Relaxed structures: P-62m Pd2Si(10-10) on Cmcm ZrSi2(001)

6 cells of Pd2Si(10-10) on 5 of ZrSi2(001), with [1-21-3] along [1-10]; the film is strained by +4.1% and −3.3% in the plane and −0.2% along its normal. The learned potential PET-MAD placed the film on the substrate, for up to three pairs of terminations. DFT then relaxed up to 6 Å on each side of the interface, with the rest of the substrate held and the rest of the film rigid, and the same atoms of each slab alone.

The interface (108 Pd, 124 Si and 35 Zr atoms), relaxed in r2SCAN+rVV10:
267
Lattice="-1.841 7.4057 0 -16.5692 -7.4057 0 0 0 43.2" pbc="T T F"
Si -16.565 -0.525 7.532
Si -12.883 -0.525 7.532
Si -9.201 -0.525 7.532
Si -5.519 -0.525 7.532
Si -1.837 -0.525 7.532
Zr -16.568 -5.863 7.774
Si -14.725 -3.786 7.842
Si -11.043 -3.786 7.842
Zr -14.727 1.543 7.774
Zr -11.045 1.543 7.774
Zr -7.363 1.543 7.774
Zr -3.681 1.543 7.774
Si -9.201 3.62 7.842
Si -5.519 3.62 7.842
Si -1.837 3.62 7.842
Si -16.567 -3.703 9.487
Si -12.885 -3.703 9.487
Si -9.203 -3.703 9.487
Zr -14.727 -1.543 9.453
Zr -11.045 -1.543 9.453
Zr -7.363 -1.543 9.453
Zr -3.681 -1.543 9.453
Si -16.568 0.728 9.528
Si -12.886 0.728 9.528
Si -9.204 0.728 9.528
Si -5.522 0.728 9.528
Si -1.84 0.728 9.528
Si -7.362 3.703 9.487
Si -3.68 3.703 9.487
Zr -1.84 5.862 9.453
Si -16.569 -0.804 11.344
Si -12.886 -0.804 11.344
Si -9.204 -0.804 11.344
Si -5.522 -0.804 11.344
Si -1.84 -0.804 11.344
Zr -16.569 -5.837 11.368
Si -14.725 -3.693 11.386
Si -11.043 -3.693 11.386
Zr -14.728 1.568 11.368
Zr -11.046 1.568 11.368
Zr -7.364 1.568 11.368
Zr -3.682 1.568 11.368
Si -9.202 3.712 11.386
Si -5.52 3.712 11.386
Si -1.838 3.712 11.386
Si -16.569 -3.702 13.18
Si -12.887 -3.702 13.18
Si -9.205 -3.702 13.18
Zr -14.728 -1.566 13.18
Zr -11.046 -1.566 13.18
Zr -7.364 -1.565 13.18
Zr -3.682 -1.565 13.18
Si -16.569 0.771 13.18
Si -12.887 0.771 13.18
Si -9.205 0.771 13.18
Si -5.523 0.77 13.18
Si -1.841 0.771 13.18
Si -7.364 3.704 13.18
Si -3.682 3.704 13.18
Zr -1.841 5.84 13.18
Zr -16.564 -5.88 14.996
Si -14.721 -3.728 15
Si -11.043 -3.722 15.013
Si -16.566 -0.806 14.988
Si -1.842 -0.786 15.019
Si -12.888 -0.744 15.003
Si -9.2 -0.738 15.024
Si -5.519 -0.747 15.044
Zr -14.721 1.532 15
Zr -7.367 1.55 15.034
Zr -11.044 1.553 15.044
Si -5.532 3.703 15.049
Si -1.844 3.675 15
Zr -3.674 1.545 15.051
Si -9.214 3.707 15.053
Si -16.532 -3.729 16.833
Zr -14.713 -1.564 16.805
Zr -11.076 -1.532 16.777
Zr -7.371 -1.514 16.833
Si -16.554 0.641 16.828
Zr -1.821 5.819 16.84
Si -12.868 -3.732 16.882
Si -9.241 -3.671 16.888
Zr -3.669 -1.543 16.88
Si -12.911 0.73 16.887
Si -9.222 0.712 16.945
Si -1.775 0.664 16.89
Si -5.529 0.813 16.92
Si -7.349 3.679 16.941
Si -3.704 3.7 16.921
Si -14.698 -3.71 18.498
Si -1.758 3.619 18.532
Zr -16.432 -5.868 18.587
Zr -3.545 1.512 18.638
Si -11.135 -3.606 18.67
Si -16.548 -0.901 18.704
Zr -14.833 1.435 18.656
Zr -11.153 1.63 18.68
Si -5.536 3.676 18.688
Si -9.208 3.753 18.653
Si -12.837 -0.803 18.764
Si -5.509 -0.589 18.8
Zr -7.422 1.539 18.796
Si -9.551 -0.764 18.854
Si -1.662 -0.666 18.857
Pd -7.48 -1.387 19.814
Pd -3.635 -1.547 19.953
Pd -1.883 5.414 20.128
Pd -9.652 -2.896 20.488
Pd -7.562 3.85 20.635
Pd -11.73 -4.855 20.692
Pd -16.546 0.222 20.736
Si -17.249 -4.244 20.767
Pd -14.762 -4.189 20.792
Pd -12.527 -2.141 20.792
Si -12.318 0.395 20.85
Pd -5.162 2.582 20.777
Pd -1.224 0.67 20.892
Si -9.675 2.768 20.883
Si -14.868 -1.632 20.967
Pd -9.642 0.329 20.976
Si -3.633 0.73 21.24
Si -5.654 -1.217 21.339
Pd -2.671 2.987 22.289
Pd -16.774 -2.297 22.358
Pd -14.312 0.34 22.427
Pd -7.649 -2.447 22.461
Si -7.769 0.02 22.529
Pd -11.585 2.56 22.528
Si -2.609 5.564 22.593
Si -10.157 -2.274 22.741
Pd -5.458 0.623 22.788
Si -12.472 -4.394 22.855
Pd -16.514 -5.13 22.992
Pd -11.604 -0.362 23.012
Si -16.779 0.514 23
Si -5.098 3.098 23.023
Pd -14.061 -2.605 23.125
Pd -8.876 2.13 23.075
Pd -6.679 4.835 23.145
Pd -2.508 -0.233 23.158
Pd -14.142 -5.179 24.607
Si -15.837 -3.304 24.608
Pd -11.703 -2.752 24.64
Si -13.358 -0.788 24.636
Pd -9.272 -0.337 24.563
Si -10.834 1.576 24.599
Pd -13.253 1.722 24.636
Si -1.651 1.66 24.571
Si -8.45 4.032 24.626
Pd -1.631 4.192 24.609
Pd -4.301 4.71 24.644
Pd -1.902 7.127 24.576
Pd -9.004 -3.26 24.69
Pd -6.622 -0.874 24.662
Pd -15.738 -0.791 24.657
Si -4.22 -0.767 24.722
Pd -3.964 1.782 24.682
Pd -6.698 2.156 24.825
Pd -16.463 -5.185 26.121
Pd -14.009 -2.716 26.121
Pd -11.554 -0.248 26.121
Pd -2.349 -0.248 26.121
Pd -9.099 2.221 26.121
Pd -6.645 4.689 26.121
Si -12.438 -4.519 26.495
Si -9.983 -2.051 26.495
Si -16.733 0.418 26.495
Si -7.528 0.418 26.495
Si -5.074 2.886 26.495
Si -2.619 5.355 26.495
Pd -16.654 -2.325 26.837
Pd -7.449 -2.325 26.837
Pd -14.199 0.144 26.837
Pd -4.994 0.144 26.837
Pd -11.744 2.612 26.837
Pd -2.539 2.612 26.837
Pd -14.506 -4.793 28.032
Pd -12.051 -2.325 28.032
Pd -9.596 0.144 28.032
Pd -0.391 0.144 28.032
Pd -7.142 2.612 28.032
Pd -4.687 5.081 28.032
Si -17.038 -4.521 28.373
Si -14.584 -2.052 28.373
Si -5.379 -2.052 28.373
Si -12.129 0.416 28.373
Si -2.924 0.416 28.373
Si -9.674 2.885 28.373
Pd -11.861 -5.187 28.744
Pd -9.406 -2.718 28.744
Pd -16.157 -0.25 28.744
Pd -6.952 -0.25 28.744
Pd -4.497 2.219 28.744
Pd -2.042 4.688 28.744
Si -13.657 -5.779 30.227
Pd -16.029 -5.708 30.229
Si -11.203 -3.311 30.227
Pd -13.574 -3.239 30.229
Pd -16.264 -2.767 30.228
Pd -7.059 -2.767 30.228
Si -17.953 -0.842 30.227
Pd -11.119 -0.771 30.229
Si -8.748 -0.842 30.227
Pd -1.914 -0.771 30.229
Pd -13.809 -0.299 30.228
Pd -4.604 -0.299 30.228
Si -6.293 1.627 30.227
Pd -8.664 1.698 30.229
Pd -11.354 2.17 30.228
Pd -2.149 2.17 30.228
Si -3.839 4.095 30.227
Pd -6.21 4.166 30.229
Pd -11.867 -5.173 31.712
Pd -9.412 -2.704 31.712
Pd -16.162 -0.236 31.712
Pd -6.957 -0.236 31.712
Pd -4.503 2.233 31.712
Pd -2.048 4.701 31.712
Si -17.022 -4.508 32.058
Si -14.567 -2.039 32.058
Si -5.362 -2.039 32.058
Si -12.112 0.43 32.058
Si -2.907 0.43 32.058
Si -9.658 2.898 32.058
Pd -14.516 -4.768 32.388
Pd -12.061 -2.299 32.388
Pd -9.607 0.169 32.388
Pd -0.401 0.17 32.388
Pd -7.152 2.638 32.388
Pd -4.697 5.107 32.388
Pd -16.615 -2.38 33.556
Pd -7.41 -2.38 33.556
Pd -14.16 0.088 33.556
Pd -4.955 0.088 33.556
Pd -11.706 2.557 33.556
Pd -2.501 2.557 33.556
Si -12.354 -4.562 33.981
Si -9.899 -2.094 33.981
Si -16.65 0.375 33.981
Si -7.445 0.375 33.981
Si -4.99 2.843 33.981
Si -2.535 5.312 33.981
Pd -16.435 -5.224 34.302
Pd -13.981 -2.756 34.302
Pd -11.526 -0.287 34.302
Pd -2.321 -0.287 34.302
Pd -9.071 2.181 34.302
Pd -6.617 4.65 34.302
Pd -14.025 -5.318 35.5
Pd -11.57 -2.849 35.5
Pd -9.115 -0.381 35.5
Pd -6.661 2.088 35.5
Pd -4.206 4.557 35.5
Pd -1.751 7.025 35.5
Si -15.724 -3.394 35.74
Si -13.269 -0.926 35.74
Si -4.064 -0.926 35.74
Si -10.814 1.543 35.74
Si -1.609 1.543 35.74
Si -8.36 4.011 35.74
Pd -8.859 -3.419 35.793
Pd -15.61 -0.95 35.793
Pd -6.404 -0.95 35.793
Pd -13.155 1.518 35.793
Pd -3.95 1.518 35.793
Pd -1.495 3.987 35.793

The strained slab of P-62m Pd2Si(10-10) alone (108 Pd and 54 Si atoms), relaxed in r2SCAN+rVV10:
162
Lattice="-1.841 7.4057 0 -16.5692 -7.4057 0 0 0 28.8" pbc="T T F"
Pd -11.807 -4.94 6.796
Pd -9.702 -2.875 6.814
Pd -16.449 -0.412 6.812
Pd -6.896 -0.008 6.797
Pd -4.792 2.056 6.812
Pd -1.985 4.932 6.796
Si -17.029 -4.267 7.207
Si -14.797 -2.122 7.166
Si -5.363 -1.795 7.208
Si -3.137 0.35 7.167
Si -12.12 0.674 7.207
Si -9.887 2.824 7.168
Pd -12.382 -1.757 7.25
Pd -0.718 0.706 7.253
Pd -7.467 3.179 7.253
Pd -14.606 -4.762 7.381
Pd -9.697 0.173 7.383
Pd -4.782 5.09 7.389
Pd -7.491 -2.337 8.524
Pd -14.243 0.136 8.525
Pd -2.581 2.6 8.522
Pd -16.723 -2.288 8.809
Pd -5.065 0.182 8.81
Pd -11.815 2.651 8.809
Si -9.994 -2.007 8.916
Si -16.747 0.457 8.914
Si -5.088 2.926 8.915
Si -12.549 -4.679 8.962
Si -7.64 0.259 8.962
Si -2.727 5.197 8.963
Pd -13.995 -2.778 9.335
Pd -2.338 -0.312 9.333
Pd -9.087 2.159 9.334
Pd -16.46 -5.163 9.408
Pd -11.552 -0.224 9.408
Pd -6.643 4.714 9.41
Pd -8.948 -3.178 10.828
Pd -11.651 -2.826 10.812
Si -13.344 -0.908 10.809
Pd -15.699 -0.71 10.828
Si -1.684 1.559 10.808
Pd -4.038 1.759 10.827
Pd -6.742 2.111 10.809
Si -8.435 4.029 10.809
Pd -1.833 7.046 10.809
Pd -14.127 -5.235 10.896
Si -15.827 -3.281 10.871
Pd -6.574 -0.861 10.852
Si -4.168 -0.811 10.872
Pd -9.218 -0.297 10.894
Pd -13.323 1.607 10.852
Si -10.919 1.657 10.871
Pd -1.663 4.074 10.852
Pd -4.308 4.64 10.895
Pd -16.465 -5.21 12.318
Pd -14.01 -2.742 12.318
Pd -11.556 -0.273 12.318
Pd -2.351 -0.273 12.318
Pd -9.101 2.195 12.318
Pd -6.646 4.664 12.318
Si -12.439 -4.545 12.691
Si -9.985 -2.076 12.691
Si -16.735 0.392 12.691
Si -7.53 0.392 12.691
Si -5.075 2.861 12.691
Si -2.621 5.33 12.691
Pd -16.655 -2.35 13.033
Pd -7.45 -2.35 13.033
Pd -14.201 0.118 13.033
Pd -4.996 0.118 13.033
Pd -11.746 2.587 13.033
Pd -2.541 2.587 13.033
Pd -14.507 -4.819 14.228
Pd -12.053 -2.35 14.228
Pd -9.598 0.119 14.228
Pd -0.393 0.118 14.228
Pd -7.143 2.587 14.228
Pd -4.689 5.056 14.228
Si -17.04 -4.546 14.569
Si -14.585 -2.078 14.569
Si -5.38 -2.078 14.569
Si -12.131 0.391 14.569
Si -2.926 0.391 14.569
Si -9.676 2.86 14.569
Pd -11.863 -5.212 14.94
Pd -9.408 -2.744 14.94
Pd -16.159 -0.275 14.94
Pd -6.954 -0.275 14.94
Pd -4.499 2.194 14.94
Pd -2.044 4.662 14.94
Si -13.659 -5.805 16.423
Pd -16.03 -5.733 16.425
Pd -13.575 -3.265 16.425
Si -11.204 -3.336 16.423
Pd -16.265 -2.793 16.424
Pd -7.06 -2.793 16.424
Si -17.955 -0.868 16.423
Si -8.75 -0.868 16.423
Pd -11.121 -0.796 16.425
Pd -1.916 -0.796 16.425
Pd -13.811 -0.324 16.424
Pd -4.606 -0.324 16.424
Si -6.295 1.601 16.423
Pd -8.666 1.672 16.425
Pd -11.356 2.144 16.424
Pd -2.151 2.144 16.424
Pd -6.211 4.141 16.425
Si -3.84 4.07 16.423
Pd -11.868 -5.198 17.908
Pd -9.414 -2.73 17.908
Pd -16.164 -0.261 17.908
Pd -6.959 -0.261 17.908
Pd -4.504 2.207 17.908
Pd -2.05 4.676 17.908
Si -17.023 -4.533 18.255
Si -14.569 -2.064 18.255
Si -5.364 -2.064 18.255
Si -12.114 0.404 18.255
Si -2.909 0.404 18.255
Si -9.659 2.873 18.255
Pd -14.518 -4.793 18.584
Pd -12.063 -2.324 18.584
Pd -9.608 0.144 18.584
Pd -0.403 0.144 18.584
Pd -7.154 2.613 18.584
Pd -4.699 5.081 18.584
Pd -16.617 -2.406 19.752
Pd -7.412 -2.406 19.752
Pd -14.162 0.063 19.752
Pd -4.957 0.063 19.752
Pd -11.707 2.531 19.752
Pd -2.502 2.531 19.752
Si -12.356 -4.588 20.177
Si -9.901 -2.119 20.177
Si -16.651 0.349 20.177
Si -7.446 0.349 20.177
Si -4.992 2.818 20.177
Si -2.537 5.287 20.177
Pd -16.437 -5.25 20.498
Pd -13.982 -2.781 20.498
Pd -11.528 -0.313 20.498
Pd -2.323 -0.313 20.498
Pd -9.073 2.156 20.498
Pd -6.618 4.624 20.498
Pd -14.027 -5.343 21.696
Pd -11.572 -2.874 21.696
Pd -9.117 -0.406 21.696
Pd -6.662 2.063 21.696
Pd -4.208 4.531 21.696
Pd -1.753 7 21.696
Si -15.725 -3.42 21.936
Si -13.271 -0.951 21.936
Si -4.066 -0.951 21.936
Si -10.816 1.517 21.936
Si -1.611 1.517 21.936
Si -8.361 3.986 21.936
Pd -8.861 -3.444 21.989
Pd -15.611 -0.976 21.989
Pd -6.406 -0.976 21.989
Pd -13.157 1.493 21.989
Pd -3.951 1.493 21.989
Pd -1.497 3.961 21.989

The interface (108 Pd, 124 Si and 35 Zr atoms), relaxed in r2SCAN+rVV10:
267
Lattice="-1.841 7.4057 0 -16.5692 -7.4057 0 0 0 43.2" pbc="T T F"
Si -16.565 -0.525 7.504
Si -12.883 -0.525 7.504
Si -9.201 -0.525 7.504
Si -5.519 -0.525 7.504
Si -1.837 -0.525 7.504
Zr -16.568 -5.863 7.746
Zr -14.727 1.543 7.746
Zr -11.045 1.543 7.746
Zr -7.363 1.543 7.746
Zr -3.681 1.543 7.746
Si -14.725 -3.786 7.813
Si -11.043 -3.786 7.813
Si -9.201 3.62 7.813
Si -5.519 3.62 7.813
Si -1.837 3.62 7.813
Zr -14.727 -1.543 9.425
Zr -11.045 -1.543 9.425
Zr -7.363 -1.543 9.425
Zr -3.681 -1.543 9.425
Zr -1.84 5.862 9.425
Si -16.567 -3.703 9.459
Si -12.885 -3.703 9.459
Si -9.203 -3.703 9.459
Si -16.568 0.728 9.5
Si -12.886 0.728 9.5
Si -9.204 0.728 9.5
Si -5.522 0.728 9.5
Si -1.84 0.728 9.5
Si -7.362 3.703 9.459
Si -3.68 3.703 9.459
Zr -16.569 -5.837 11.34
Si -16.569 -0.804 11.316
Si -12.886 -0.804 11.316
Si -9.204 -0.804 11.316
Si -5.522 -0.804 11.316
Si -1.84 -0.804 11.316
Zr -14.728 1.568 11.34
Zr -11.046 1.568 11.34
Zr -7.364 1.568 11.34
Zr -3.682 1.568 11.34
Si -14.725 -3.693 11.358
Si -11.043 -3.693 11.358
Si -9.202 3.712 11.358
Si -5.52 3.712 11.358
Si -1.838 3.712 11.358
Si -16.569 -3.702 13.152
Si -12.887 -3.702 13.152
Si -9.205 -3.702 13.152
Zr -14.728 -1.566 13.152
Zr -11.046 -1.566 13.152
Zr -7.364 -1.565 13.152
Zr -3.682 -1.565 13.152
Si -16.569 0.771 13.152
Si -12.887 0.771 13.152
Si -9.205 0.771 13.152
Si -5.523 0.77 13.152
Si -1.841 0.771 13.152
Si -7.364 3.704 13.152
Si -3.682 3.704 13.152
Zr -1.841 5.84 13.152
Zr -16.574 -5.838 15.027
Si -14.739 -3.683 15.026
Si -11.053 -3.705 14.979
Si -16.576 -0.76 15.021
Si -12.895 -0.792 15.011
Si -9.205 -0.782 14.972
Si -5.539 -0.788 14.952
Si -1.819 -0.777 14.988
Zr -11.036 1.536 14.984
Zr -7.37 1.545 14.962
Zr -3.689 1.549 14.973
Zr -14.728 1.566 15.005
Si -9.21 3.682 14.954
Si -5.521 3.686 14.967
Si -1.842 3.721 15.027
Zr -3.707 -1.551 16.739
Si -9.21 -3.727 16.828
Zr -7.383 -1.572 16.784
Zr -11.015 -1.544 16.826
Si -12.861 0.73 16.849
Si -9.139 0.686 16.829
Si -5.569 0.676 16.779
Si -1.909 0.698 16.839
Si -7.331 3.69 16.813
Si -16.578 -3.671 16.899
Si -12.878 -3.664 16.863
Zr -14.733 -1.514 16.876
Si -16.567 0.762 16.866
Si -3.704 3.745 16.858
Zr -1.83 5.895 16.931
Si -9.201 3.602 18.402
Si -11.001 -3.717 18.518
Zr -3.821 1.512 18.502
Si -5.568 3.764 18.543
Zr -16.696 -5.849 18.562
Si -14.696 -3.782 18.613
Si -5.49 -0.877 18.636
Zr -10.94 1.441 18.554
Zr -7.285 1.545 18.592
Zr -14.671 1.637 18.58
Si -1.895 3.687 18.589
Si -12.876 -0.753 18.758
Si -2.067 -0.763 18.772
Si -9.142 -0.633 18.803
Si -16.639 -0.431 18.897
Pd -7.471 -1.948 19.931
Pd -10.991 -1.663 20.008
Pd -17.409 -2.162 20.346
Pd -14.65 -0.367 20.406
Pd -10.456 -4.597 20.642
Pd -5.454 0.247 20.669
Si -9.835 2.912 20.661
Pd -2.776 2.867 20.687
Si -14.993 -2.688 20.787
Si -12.273 0.343 20.848
Si -3.009 0.334 20.841
Si -5.32 -2.312 20.91
Pd -8.588 0.737 20.923
Pd -5.652 3.281 20.893
Si -16.974 -4.609 20.993
Pd -13.261 -4.312 21.022
Pd -15.454 -6.615 21.059
Pd -3.487 5.753 21.058
Pd -13.026 -1.646 22.266
Pd -8.16 3.3 22.349
Si -11.39 -3.428 22.477
Pd -8.95 -3.175 22.49
Si -6.57 1.416 22.474
Si -1.636 6.455 22.539
Pd -6.73 -1.171 22.642
Pd -1.393 0.969 22.581
Pd -13.444 1.315 22.646
Si -4.015 3.968 22.649
Si -13.88 -5.959 22.715
Pd -3.939 -1.519 22.705
Pd -15.824 -1.178 22.702
Si -9.098 -0.794 22.706
Pd -4.131 1.495 22.715
Pd -15.475 -4.038 22.821
Pd -10.723 1.065 22.775
Pd -1.587 4.023 22.796
Pd -10.881 -1.587 24.027
Pd -5.932 3.354 24.019
Pd -15.703 -6.539 24.08
Pd -13.104 -3.972 24.105
Pd -8.32 1.031 24.084
Pd -3.414 5.918 24.067
Si -9.804 2.954 24.409
Si -14.765 -2.24 24.54
Si -5.641 -2.242 24.497
Si -12.371 0.25 24.506
Si -3.155 0.273 24.509
Si -0.708 2.661 24.545
Pd -10.431 -4.451 24.661
Pd -5.707 0.51 24.784
Pd -8.241 -1.793 24.897
Pd -14.912 0.548 24.865
Pd -3.287 3.122 24.882
Pd -17.409 -1.8 24.953
Pd -15.184 -4.389 26.004
Pd -12.73 -1.921 26.004
Pd -10.275 0.548 26.004
Pd -1.07 0.548 26.004
Pd -7.82 3.016 26.004
Pd -5.366 5.485 26.004
Si -12.652 -4.662 26.345
Si -10.197 -2.193 26.345
Si -16.948 0.275 26.345
Si -7.742 0.275 26.345
Si -5.288 2.744 26.345
Si -2.833 5.213 26.345
Pd -15.374 -1.527 26.716
Pd -6.169 -1.527 26.716
Pd -12.92 0.941 26.716
Pd -3.715 0.941 26.716
Pd -10.465 3.41 26.716
Pd -1.26 3.41 26.716
Pd -16.116 -5.943 28.201
Pd -10.972 -3.947 28.2
Pd -13.662 -3.475 28.201
Si -16.033 -3.403 28.199
Pd -17.722 -1.478 28.2
Pd -8.517 -1.478 28.2
Pd -11.207 -1.006 28.201
Si -13.578 -0.935 28.199
Si -4.373 -0.935 28.199
Pd -15.267 0.991 28.2
Pd -6.062 0.991 28.2
Si -11.124 1.534 28.199
Pd -8.752 1.463 28.201
Si -1.918 1.534 28.199
Pd -3.608 3.459 28.2
Pd -6.298 3.931 28.201
Si -8.669 4.002 28.199
Pd -3.843 6.4 28.201
Pd -15.375 -1.529 29.682
Pd -6.17 -1.529 29.682
Pd -12.92 0.94 29.682
Pd -3.715 0.939 29.682
Pd -10.465 3.408 29.682
Pd -1.26 3.408 29.682
Si -12.65 -4.663 30.056
Si -10.195 -2.195 30.056
Si -16.946 0.274 30.056
Si -7.741 0.274 30.056
Si -5.286 2.743 30.056
Si -2.831 5.211 30.056
Pd -15.184 -4.389 30.397
Pd -12.73 -1.921 30.397
Pd -10.275 0.548 30.397
Pd -1.07 0.548 30.397
Pd -7.82 3.017 30.397
Pd -5.366 5.485 30.397
Pd -10.623 -4.336 31.513
Pd -17.373 -1.867 31.513
Pd -8.168 -1.867 31.513
Pd -14.918 0.601 31.513
Pd -5.713 0.601 31.513
Pd -3.259 3.07 31.513
Si -14.816 -2.249 31.892
Si -5.61 -2.249 31.892
Si -12.361 0.22 31.892
Si -3.156 0.22 31.892
Si -9.906 2.688 31.892
Si -0.701 2.688 31.892
Pd -15.683 -6.465 32.306
Pd -13.228 -3.997 32.306
Pd -10.774 -1.528 32.306
Pd -8.319 0.941 32.306
Pd -5.864 3.409 32.306
Pd -3.41 5.878 32.306
Pd -9.077 -3.463 33.645
Pd -15.827 -0.994 33.645
Pd -6.622 -0.994 33.645
Pd -13.373 1.474 33.645
Pd -4.168 1.474 33.645
Pd -1.713 3.943 33.645
Si -13.89 -5.892 33.843
Pd -15.547 -3.995 33.803
Si -11.435 -3.423 33.843
Pd -13.092 -1.526 33.803
Pd -3.887 -1.526 33.803
Si -8.981 -0.954 33.843
Pd -10.637 0.942 33.803
Pd -1.432 0.942 33.803
Si -6.526 1.514 33.843
Pd -8.183 3.411 33.803
Si -4.071 3.983 33.843
Si -1.617 6.451 33.843
Pd -15.637 -6.531 35.311
Pd -13.182 -4.062 35.311
Pd -10.728 -1.593 35.311
Pd -8.273 0.875 35.311
Pd -5.818 3.344 35.311
Pd -3.363 5.812 35.311
Si -17.191 -4.681 35.508
Si -14.736 -2.212 35.508
Si -5.531 -2.212 35.508
Si -12.281 0.257 35.508
Si -3.076 0.257 35.508
Si -9.827 2.725 35.508
Pd -17.075 -2.274 35.772
Pd -7.87 -2.274 35.772
Pd -14.621 0.195 35.772
Pd -5.416 0.195 35.772
Pd -12.166 2.663 35.772
Pd -2.961 2.663 35.772

The strained slab of P-62m Pd2Si(10-10) alone (108 Pd and 54 Si atoms), relaxed in r2SCAN+rVV10:
162
Lattice="-1.841 7.4057 0 -16.5692 -7.4057 0 0 0 28.8" pbc="T T F"
Pd -17.066 -2.296 6.833
Pd -7.871 -2.284 6.83
Pd -14.618 0.19 6.827
Pd -5.401 0.18 6.831
Pd -12.158 2.654 6.831
Pd -2.967 2.67 6.827
Si -17.2 -4.715 7.094
Si -14.722 -2.225 7.089
Si -5.531 -2.237 7.093
Si -12.277 0.238 7.091
Si -3.055 0.256 7.088
Si -9.819 2.705 7.092
Pd -15.661 -6.562 7.296
Pd -13.18 -4.072 7.287
Pd -10.741 -1.614 7.294
Pd -8.278 0.857 7.291
Pd -5.834 3.323 7.292
Pd -3.359 5.807 7.288
Si -13.884 -5.914 8.731
Si -8.974 -0.98 8.742
Si -6.519 1.488 8.745
Si -4.067 3.967 8.737
Pd -15.554 -3.994 8.766
Si -11.43 -3.447 8.75
Pd -13.102 -1.523 8.804
Pd -3.891 -1.517 8.773
Pd -10.645 0.943 8.794
Pd -1.447 0.941 8.828
Pd -8.196 3.409 8.798
Si -1.609 6.42 8.755
Pd -9.068 -3.497 8.961
Pd -15.816 -1.026 8.956
Pd -6.609 -1.03 8.958
Pd -13.362 1.442 8.958
Pd -4.158 1.448 8.957
Pd -1.702 3.904 8.963
Pd -15.696 -6.465 10.275
Pd -13.257 -4.006 10.271
Pd -10.792 -1.53 10.275
Pd -8.339 0.932 10.275
Pd -5.885 3.41 10.271
Pd -3.435 5.867 10.275
Si -14.824 -2.248 10.728
Si -5.617 -2.246 10.73
Si -12.369 0.222 10.729
Si -3.168 0.22 10.728
Si -9.915 2.686 10.73
Si -0.706 2.688 10.732
Pd -10.661 -4.294 11.1
Pd -17.403 -1.832 11.094
Pd -8.197 -1.834 11.095
Pd -14.946 0.635 11.095
Pd -5.742 0.637 11.093
Pd -3.296 3.112 11.102
Pd -15.193 -4.394 12.212
Pd -12.738 -1.925 12.212
Pd -10.283 0.543 12.212
Pd -1.078 0.543 12.212
Pd -7.829 3.012 12.212
Pd -5.374 5.48 12.212
Si -12.66 -4.666 12.554
Si -10.205 -2.198 12.554
Si -16.956 0.271 12.554
Si -7.751 0.271 12.554
Si -5.296 2.739 12.554
Si -2.841 5.208 12.554
Pd -15.383 -1.532 12.925
Pd -6.178 -1.532 12.925
Pd -12.928 0.937 12.925
Pd -3.723 0.937 12.925
Pd -10.473 3.405 12.925
Pd -1.268 3.405 12.925
Pd -16.125 -5.948 14.409
Pd -10.98 -3.951 14.408
Pd -13.67 -3.479 14.409
Si -16.041 -3.408 14.408
Pd -17.73 -1.483 14.408
Pd -8.525 -1.483 14.408
Pd -11.215 -1.011 14.409
Si -13.586 -0.939 14.408
Si -4.381 -0.939 14.408
Pd -15.276 0.986 14.408
Pd -6.071 0.986 14.408
Si -11.132 1.529 14.408
Pd -8.761 1.458 14.409
Si -1.927 1.529 14.408
Pd -3.616 3.454 14.408
Pd -6.306 3.926 14.409
Si -8.677 3.998 14.408
Pd -3.851 6.395 14.409
Pd -15.383 -1.534 15.89
Pd -6.178 -1.534 15.89
Pd -12.928 0.935 15.89
Pd -3.723 0.935 15.89
Pd -10.474 3.403 15.89
Pd -1.269 3.403 15.89
Si -12.658 -4.668 16.264
Si -10.204 -2.199 16.264
Si -16.954 0.269 16.264
Si -7.749 0.269 16.264
Si -5.294 2.738 16.264
Si -2.84 5.206 16.264
Pd -15.193 -4.394 16.606
Pd -12.738 -1.925 16.606
Pd -10.283 0.543 16.606
Pd -1.078 0.543 16.606
Pd -7.829 3.012 16.606
Pd -5.374 5.481 16.606
Pd -10.631 -4.34 17.721
Pd -17.381 -1.872 17.721
Pd -8.176 -1.872 17.721
Pd -14.927 0.597 17.721
Pd -5.722 0.597 17.721
Pd -3.267 3.065 17.721
Si -14.824 -2.253 18.101
Si -5.619 -2.253 18.101
Si -12.369 0.215 18.101
Si -3.164 0.215 18.101
Si -9.915 2.684 18.101
Si -0.709 2.684 18.101
Pd -15.691 -6.47 18.515
Pd -13.237 -4.001 18.515
Pd -10.782 -1.532 18.515
Pd -8.327 0.936 18.515
Pd -5.873 3.405 18.515
Pd -3.418 5.873 18.515
Pd -9.085 -3.468 19.853
Pd -15.836 -0.999 19.853
Pd -6.631 -0.999 19.853
Pd -13.381 1.469 19.853
Pd -4.176 1.469 19.853
Pd -1.721 3.938 19.853
Pd -15.555 -4 20.011
Pd -13.1 -1.531 20.011
Pd -3.895 -1.531 20.011
Pd -10.646 0.937 20.011
Pd -1.44 0.938 20.011
Pd -8.191 3.406 20.011
Si -13.898 -5.896 20.052
Si -11.444 -3.428 20.052
Si -8.989 -0.959 20.052
Si -6.534 1.509 20.052
Si -4.08 3.978 20.052
Si -1.625 6.447 20.052
Pd -15.645 -6.535 21.52
Pd -13.191 -4.067 21.52
Pd -10.736 -1.598 21.52
Pd -8.281 0.87 21.52
Pd -5.827 3.339 21.52
Pd -3.372 5.808 21.52
Si -17.199 -4.685 21.717
Si -14.744 -2.217 21.717
Si -5.539 -2.217 21.717
Si -12.29 0.252 21.717
Si -3.085 0.252 21.717
Si -9.835 2.72 21.717
Pd -17.084 -2.279 21.981
Pd -7.879 -2.279 21.981
Pd -14.629 0.19 21.981
Pd -5.424 0.19 21.981
Pd -12.174 2.659 21.981
Pd -2.969 2.659 21.981
